Relaxed crystal structures

Ba3Nb2O7(O2) (P1), relaxed in r2SCAN:
{"group": "P1", "cell": {"a": 8.048, "b": 7.974, "c": 7.986, "alpha": 44.02, "beta": 44.44, "gamma": 44.33}, "sites": [["Ba", "1a", 0, 0, 0], ["Ba", "1a", 0.2036, 0.1749, 0.2279], ["Ba", "1a", 0.802, 0.7697, 0.8344], ["Nb", "1a", 0.4187, 0.3786, 0.4287], ["Nb", "1a", 0.5923, 0.5684, 0.6315], ["O", "1a", 0.4498, 0.1266, 0.3897], ["O", "1a", 0.1842, 0.3545, 0.4238], ["O", "1a", 0.6638, 0.5908, 0.7892], ["O", "1a", 0.7, 0.2083, 0.7805], ["O", "1a", 0.2342, 0.7224, 0.7425], ["O", "1a", 0.7608, 0.6861, 0.2665], ["O", "1a", 0.2959, 0.7418, 0.2711], ["O", "1a", 0.7767, 0.2379, 0.3031], ["O", "1a", 0.278, 0.262, 0.7833]]}

Ba3NbVO7(O2) (P1), relaxed in r2SCAN:
{"group": "P1", "cell": {"a": 8.014, "b": 8.015, "c": 7.891, "alpha": 43.42, "beta": 43.58, "gamma": 43.7}, "sites": [["Ba", "1a", 0, 0, 0], ["Ba", "1a", 0.193, 0.1893, 0.2364], ["Ba", "1a", 0.7875, 0.785, 0.83], ["Nb", "1a", 0.404, 0.402, 0.4264], ["V", "1a", 0.5753, 0.5727, 0.6409], ["O", "1a", 0.4126, 0.1589, 0.4019], ["O", "1a", 0.1627, 0.4135, 0.3962], ["O", "1a", 0.6277, 0.6187, 0.7785], ["O", "1a", 0.7025, 0.2334, 0.762], ["O", "1a", 0.2362, 0.705, 0.7582], ["O", "1a", 0.7147, 0.7114, 0.2921], ["O", "1a", 0.2854, 0.7668, 0.2656], ["O", "1a", 0.7689, 0.2519, 0.2971], ["O", "1a", 0.2563, 0.2828, 0.7903]]}

KBa2NbO4(O2) (C2/c), relaxed in r2SCAN:
{"group": "I2/c", "cell": {"a": 8.002, "b": 8.891, "c": 10.716, "beta": 90.65}, "sites": [["K", "4e", 0, 0.942, 0.25], ["Nb", "4e", 0, 0.5355, 0.25], ["Ba", "8f", 0.2156, 0.7711, -0.0381], ["O", "8f", 0.0197, 0.6572, 0.3899], ["O", "8f", 0.8141, 0.4138, 0.2593], ["O", "8f", 0.0738, 0.043, 0.0221]]}

KBa2NbO4(O2) (Pnma), relaxed in r2SCAN:
{"group": "Pbnm", "cell": {"a": 8.888, "b": 8.043, "c": 10.667}, "sites": [["K", "4c", 0.936, 1.0045, 0.25], ["Nb", "4c", 0.5331, 1.0024, 0.25], ["Ba", "8d", 0.7782, 0.2174, 0.9612], ["O", "8d", 0.6537, 0.9821, 0.1091], ["O", "4c", 0.4395, 0.2076, 0.25], ["O", "4c", 0.3853, 0.8418, 0.25], ["O", "8d", 0.0452, 0.0713, 0.0233]]}

Ba5Nb3O13 (P-3), relaxed in r2SCAN:
{"group": "P-3", "cell": {"a": 10.808, "c": 7.818}, "sites": [["Ba", "2d", "1/3", "2/3", 0.011], ["Ba", "2d", "1/3", "2/3", 0.5195], ["Ba", "6g", 0.0088, 0.2442, 0.7616], ["Nb", "6g", 0.0276, 0.3995, 0.2571], ["O", "2c", 0, 0, 0.0969], ["O", "6g", 0.0748, 0.3115, 0.4255], ["O", "6g", 0.1054, 0.3704, 0.0623], ["O", "6g", 0.1215, 0.5969, 0.2865], ["O", "6g", 0.1692, 0.6848, 0.7597]]}

Rb3Ba5TiNb3O15(O2) (P1), relaxed in r2SCAN:
{"group": "P1", "cell": {"a": 7.882, "b": 6.256, "c": 10.733, "alpha": 90.24, "beta": 90.14, "gamma": 90.13}, "sites": [["Rb", "1a", 0.835, 0.75, 0.915], ["Rb", "1a", 0.3303, 0.7803, 0.5664], ["Rb", "1a", 0.1606, 0.2592, 0.0806], ["Ba", "1a", 0.6408, 0.2997, 0.4246], ["Ba", "1a", 0.998, 0.2499, 0.6963], ["Ba", "1a", 0.4887, 0.7777, 0.1999], ["Ba", "1a", 0.0081, 0.7703, 0.2921], ["Ba", "1a", 0.4866, 0.2873, 0.7901], ["Ti", "1a", 0.2123, 0.2751, 0.4116], ["Nb", "1a", 0.272, 0.7555, 0.9112], ["Nb", "1a", 0.7678, 0.7822, 0.5782], ["Nb", "1a", 0.7135, 0.2413, 0.0767], ["O", "1a", -0.0322, 0.1793, 0.4335], ["O", "1a", -0.0203, 0.4158, 0.4519], ["O", "1a", 0.4962, 0.6864, 0.9354], ["O", "1a", -0.0041, 0.8114, 0.5863], ["O", "1a", 0.4907, 0.175, 0.0466], ["O", "1a", 0.3212, 0.2758, 0.5582], ["O", "1a", 0.172, 0.7661, 0.0677], ["O", "1a", 0.6881, 0.7809, 0.4146], ["O", "1a", 0.8154, 0.281, 0.9225], ["O", "1a", 0.281, 0.035, 0.3301], ["O", "1a", 0.2969, 0.4967, 0.3228], ["O", "1a", 0.1875, 0.523, 0.8248], ["O", "1a", 0.2317, 0.0057, 0.8229], ["O", "1a", 0.697, 0.5243, 0.6483], ["O", "1a", 0.6823, 1.0246, 0.6558], ["O", "1a", 0.7977, 0.9993, 0.1525], ["O", "1a", 0.7403, 0.4699, 0.1879]]}

Rb3Ba5TiNb2VO15(O2) (P1), relaxed in r2SCAN:
{"group": "P1", "cell": {"a": 7.877, "b": 6.154, "c": 10.722, "alpha": 90.18, "beta": 89.7, "gamma": 90.96}, "sites": [["Rb", "1a", 0.835, 0.75, 0.915], ["Rb", "1a", 0.3291, 0.7685, 0.5784], ["Rb", "1a", 0.1541, 0.2511, 0.0948], ["Ba", "1a", 0.6518, 0.301, 0.432], ["Ba", "1a", 0.9995, 0.2433, 0.7079], ["Ba", "1a", 0.4903, 0.7719, 0.208], ["Ba", "1a", 0.0021, 0.7586, 0.3042], ["Ba", "1a", 0.4859, 0.2855, 0.7943], ["Ti", "1a", 0.223, 0.2581, 0.4193], ["Nb", "1a", 0.2718, 0.7518, 0.9226], ["V", "1a", 0.7671, 0.7912, 0.581], ["Nb", "1a", 0.7092, 0.2381, 0.0818], ["O", "1a", 0.9826, 0.2302, 0.3572], ["O", "1a", 0.9894, 0.3898, 0.4624], ["O", "1a", 0.4969, 0.6841, 0.9374], ["O", "1a", 0.9791, 0.8368, 0.5754], ["O", "1a", 0.4858, 0.1688, 0.0527], ["O", "1a", 0.3107, 0.26, 0.5763], ["O", "1a", 0.1759, 0.7511, 0.0815], ["O", "1a", 0.6922, 0.7763, 0.4307], ["O", "1a", 0.81, 0.2763, 0.9258], ["O", "1a", 0.2892, 0.0034, 0.3504], ["O", "1a", 0.3343, 0.47, 0.3388], ["O", "1a", 0.1851, 0.5205, 0.8327], ["O", "1a", 0.2254, 0.0059, 0.8368], ["O", "1a", 0.7129, 0.5486, 0.6529], ["O", "1a", 0.6845, 0.0174, 0.6524], ["O", "1a", 0.7934, 0.9941, 0.1577], ["O", "1a", 0.7357, 0.4729, 0.1909]]}

Rb4Ba4TiNb2WO15(O2) (P1), relaxed in r2SCAN:
{"group": "P1", "cell": {"a": 7.972, "b": 6.226, "c": 10.718, "alpha": 90.7, "beta": 90.27, "gamma": 90.09}, "sites": [["Rb", "1a", 0.835, 0.75, 0.915], ["Rb", "1a", 0.3274, 0.7831, 0.5485], ["Rb", "1a", 0.1612, 0.2661, 0.0743], ["Rb", "1a", 0.6429, 0.2796, 0.3953], ["Ba", "1a", 1.0031, 0.252, 0.6837], ["Ba", "1a", 0.4866, 0.7809, 0.1894], ["Ba", "1a", 0.0092, 0.7733, 0.2777], ["Ba", "1a", 0.4821, 0.2875, 0.7781], ["Ti", "1a", 0.2159, 0.282, 0.4026], ["Nb", "1a", 0.2719, 0.7608, 0.8984], ["W", "1a", 0.7696, 0.7702, 0.5706], ["Nb", "1a", 0.7154, 0.2521, 0.0614], ["O", "1a", 0.9803, 0.1799, 0.4299], ["O", "1a", 0.9854, 0.4183, 0.4451], ["O", "1a", 0.4949, 0.6966, 0.9183], ["O", "1a", 0.9888, 0.8066, 0.578], ["O", "1a", 0.4909, 0.1984, 0.0364], ["O", "1a", 0.3137, 0.285, 0.5536], ["O", "1a", 0.1775, 0.7792, 0.0563], ["O", "1a", 0.6917, 0.77, 0.4138], ["O", "1a", 0.8104, 0.2626, 0.9035], ["O", "1a", 0.2803, 0.0374, 0.3196], ["O", "1a", 0.2847, 0.5093, 0.3096], ["O", "1a", 0.1862, 0.5231, 0.8157], ["O", "1a", 0.2319, 0.0077, 0.8069], ["O", "1a", 0.7101, 0.5295, 0.6481], ["O", "1a", 0.6815, -0.0053, 0.6511], ["O", "1a", 0.7934, 1.0172, 0.1483], ["O", "1a", 0.7587, 0.5042, 0.1511]]}
